Relaxed crystal structures

LiBH4 (F-43m), relaxed in PBE:
{"group": "F-43m", "cell": {"a": 5.865}, "sites": [["B", "4a", 0, 0, 0], ["Li", "4c", 0.25, 0.25, 0.25], ["H", "16e", 0.88, 0.88, 0.88]]}

BeHBO3 (P21), relaxed in PBE:
{"group": "P2_1", "cell": {"a": 4.752, "b": 4.317, "c": 4.824, "beta": 118.9}, "sites": [["B", "2a", 0.3626, 0.28, 0.3409], ["Be", "2a", 0.6527, 0.2915, 0.9837], ["O", "2a", 0.4168, 0.622, 0.3542], ["O", "2a", 0.6023, 0.654, 0.9156], ["O", "2a", 0.0213, 0.2294, 0.2931], ["H", "2a", 0.0173, 0.0495, 0.4158]]}

LiBH4 (R3m), relaxed in PBE:
{"group": "R3m", "cell": {"a": 4.306, "c": 9.851}, "sites": [["Li", "3a", 0, 0, 0], ["B", "3a", 0, 0, 0.2322], ["H", "3a", 0, 0, 0.3555], ["H", "9b", 0.8474, 0.1526, 0.1858]]}

BeH2B2O5 (P21), relaxed in PBE:
{"group": "P2_1", "cell": {"a": 7.187, "b": 4.383, "c": 4.601, "beta": 107.42}, "sites": [["B", "2a", -0.0177, -0.0145, 0.8334], ["B", "2a", 0.5898, 1, 0.6189], ["Be", "2a", 0.8057, 0.9945, 0.2384], ["O", "2a", 0.0198, 0.328, 0.8828], ["O", "2a", 0.797, 0.9199, 0.5831], ["O", "2a", 0.5627, 0.3204, 0.568], ["O", "2a", 0.6067, 0.9412, 0.96], ["O", "2a", 0.1481, 0.8603, 0.7486], ["H", "2a", 0.5363, 0.7509, 0.9794], ["H", "2a", 0.8186, 0.4542, 0.424]]}

LiBH4 (Cc), relaxed in PBE:
{"group": "Cc", "cell": {"a": 4.162, "b": 7.424, "c": 6.693, "beta": 99.23}, "sites": [["Li", "4a", 0.965, 0.3579, 0], ["B", "4a", 0.0349, 0.3325, 0.3776], ["H", "4a", 0.222, 0.2879, 0.2618], ["H", "4a", 0.8218, 0.431, 0.2908], ["H", "4a", 0.1987, 0.4075, 0.5224], ["H", "4a", 0.918, 0.1952, 0.437]]}

KBH4 (F-43m), relaxed in PBE:
{"group": "F-43m", "cell": {"a": 6.723}, "sites": [["K", "4a", 0, 0, 0], ["B", "4b", 0.5, 0.5, 0.5], ["H", "16e", 0.3944, 0.3944, 0.3944]]}
